Relaxed crystal structures

KTlCO3 (C2/c), relaxed in r2SCAN:
{"group": "C2/c", "cell": {"a": 5.887, "b": 9.883, "c": 6.794, "beta": 98.36}, "sites": [["K", "4a", 0, 0, 0], ["Tl", "4e", 0, 0.3365, 0.25], ["C", "4e", 0, 0.6583, 0.25], ["O", "4e", 0, 0.7884, 0.25], ["O", "8f", 0.1695, 0.4078, 0.6941]]}

Sr3O(CO4) (I4/mcm), relaxed in r2SCAN:
{"group": "I4/mcm", "cell": {"a": 6.816, "c": 10.025}, "sites": [["Sr", "4a", 0, 0, 0.25], ["Sr", "8h", 0.1814, 0.6814, 0], ["C", "4b", 0, 0.5, 0.25], ["O", "4c", 0, 0, 0], ["O", "16l", 0.1182, 0.6182, 0.6672]]}

Al4CO4 (Cmc21), relaxed in r2SCAN:
{"group": "Cmc2_1", "cell": {"a": 5.882, "b": 8.528, "c": 8.901}, "sites": [["Al", "8b", 0.2204, 0.1171, 0], ["Al", "4a", 0, 0.4106, 0.1948], ["Al", "4a", 0, 0.8231, 0.1864], ["C", "4a", 0, 0.6151, 0.1055], ["O", "4a", 0, 0.2618, 0.0488], ["O", "4a", 0, 0.9695, 0.0388], ["O", "8b", 0.2557, 0.3701, 0.2997]]}

Sr3O(CO4) (Pnma), no spin, relaxed in r2SCAN:
{"group": "Pnma", "cell": {"a": 7.029, "b": 10.244, "c": 6.758}, "sites": [["Sr", "4c", 0.5257, 0.25, 0.1077], ["Sr", "8d", 0.2242, 0.0615, 0.7852], ["C", "4c", -0.0217, 0.25, -0.0227], ["O", "4b", 0, 0, 0.5], ["O", "8d", 0.8847, 0.1388, 0.0448], ["O", "4c", 0.1683, 0.25, 1.0457], ["O", "4c", 0.9806, 0.25, 0.7678]]}

Sr3O(CO4) (Pnma), relaxed in r2SCAN:
{"group": "Pnma", "cell": {"a": 7.029, "b": 10.242, "c": 6.76}, "sites": [["Sr", "4c", 0.5256, 0.25, 0.1077], ["Sr", "8d", 0.2241, 0.0615, 0.7852], ["C", "4c", 0.9782, 0.25, 0.9773], ["O", "4b", 0, 0, 0.5], ["O", "8d", 0.8847, 0.1388, 0.0448], ["O", "4c", 0.1683, 0.25, 0.0457], ["O", "4c", 0.9804, 0.25, 0.7678]]}

Sr3O(CO4) (Pnma), relaxed in r2SCAN:
{"group": "Pnma", "cell": {"a": 9.88, "b": 7.12, "c": 6.795}, "sites": [["Sr", "4c", 0.0083, 0.25, 0.1424], ["Sr", "8d", 0.1962, 0.0037, 0.5139], ["C", "4c", 0.4976, 0.25, 0.7635], ["O", "4c", 0.1353, 0.25, 0.8011], ["O", "4c", 0.2638, 0.25, 0.2695], ["O", "4c", 0.496, 0.25, 0.9722], ["O", "8d", 0.0672, 0.5888, 0.1939]]}

Ba3O(CO4) (Pnma), relaxed in r2SCAN:
{"group": "Pnma", "cell": {"a": 10.514, "b": 7.561, "c": 7.219}, "sites": [["Ba", "4c", 0.0078, 0.25, 0.1377], ["Ba", "8d", 0.1928, 0.0031, 0.5148], ["C", "4c", 0.5006, 0.25, 0.7681], ["O", "4c", 0.1299, 0.25, 0.7913], ["O", "4c", 0.2628, 0.25, 0.2695], ["O", "4c", 0.4972, 0.25, 0.9658], ["O", "8d", 0.0597, 0.5968, 0.202]]}

Zn2CO4 (Pnma), relaxed in r2SCAN:
{"group": "Pbnm", "cell": {"a": 4.486, "b": 9.896, "c": 5.903}, "sites": [["Zn", "4a", 0, 0, 0], ["Zn", "4c", 0.9816, 0.285, 0.25], ["C", "4c", 0.4176, 0.0999, 0.25], ["O", "4c", 0.7193, 0.1002, 0.25], ["O", "4c", 0.2042, 0.4641, 0.25], ["O", "8d", 0.288, 0.1636, 0.0596]]}

LiInCO4 (Pnma), relaxed in PBEsol:
{"group": "Pbnm", "cell": {"a": 4.568, "b": 9.927, "c": 5.977}, "sites": [["Li", "4a", 0, 0, 0], ["In", "4c", 0.9526, 0.2877, 0.25], ["C", "4c", 0.3954, 0.0923, 0.25], ["O", "4c", 0.6882, 0.1006, 0.25], ["O", "4c", 0.2156, 0.4627, 0.25], ["O", "8d", 0.2573, 0.161, 0.0627]]}

LiGaCO4 (Pnma), relaxed in PBEsol:
{"group": "Pbnm", "cell": {"a": 4.428, "b": 9.41, "c": 5.599}, "sites": [["Li", "4a", 0, 0, 0], ["Ga", "4c", 0.9758, 0.2818, 0.25], ["C", "4c", 0.4201, 0.0955, 0.25], ["O", "4c", 0.7217, 0.1046, 0.25], ["O", "4c", 0.192, 0.4588, 0.25], ["O", "8d", 0.274, 0.1691, 0.053]]}

CaZn3C2O8 (P21/m), relaxed in r2SCAN:
{"group": "P2_1/m", "cell": {"a": 10.294, "b": 6.162, "c": 4.493, "beta": 89.83}, "sites": [["Zn", "2a", 0, 0, 0], ["Zn", "2d", 0.5, 0, 0.5], ["Ca", "2e", 0.279, 0.25, 0.9718], ["Zn", "2e", 0.7879, 0.25, 0.5206], ["C", "2e", 0.0848, 0.25, 0.42], ["C", "2e", 0.6021, 0.25, 0.106], ["O", "2e", 0.0797, 0.25, 0.7197], ["O", "2e", 0.6048, 0.25, 0.8021], ["O", "2e", 0.4705, 0.25, 0.2216], ["O", "2e", 0.9566, 0.25, 0.2837], ["O", "4f", 0.1486, 0.0639, 0.3024], ["O", "4f", 0.6613, 0.0683, 0.2344]]}

MgZn7C4O16 (Pm), relaxed in r2SCAN:
{"group": "Pm", "cell": {"a": 9.886, "b": 5.901, "c": 4.481, "beta": 90.04}, "sites": [["Mg", "1a", 0.283, 0, 0.9816], ["Zn", "1a", 0.7856, 0, 0.5153], ["Zn", "1b", 0.7156, 0.5, 0.0152], ["Zn", "1b", 0.2169, 0.5, 0.4791], ["Zn", "2c", 0.0006, 0.2502, -0.0016], ["Zn", "2c", 0.5012, 0.2503, 0.496], ["C", "1a", 0.102, 0, 0.415], ["C", "1a", 0.5999, 0, 0.0793], ["C", "1b", 0.9016, 0.5, 0.5799], ["C", "1b", 0.4011, 0.5, 0.9138], ["O", "1a", 0.104, 0, 0.7164], ["O", "1a", 0.6012, 0, 0.7767], ["O", "1b", 0.9011, 0.5, 0.2778], ["O", "1b", 0.4015, 0.5, 0.2174], ["O", "1a", 0.4644, 0, 0.1979], ["O", "1a", 0.9658, 0, 0.2944], ["O", "1b", 0.5372, 0.5, 0.7919], ["O", "1b", 0.0375, 0.5, 0.7016], ["O", "2c", 0.1657, 0.1901, 0.2835], ["O", "2c", 0.6644, 0.1904, 0.2089], ["O", "2c", 0.8378, 0.3095, 0.7094], ["O", "2c", 0.3378, 0.3087, 0.7883]]}
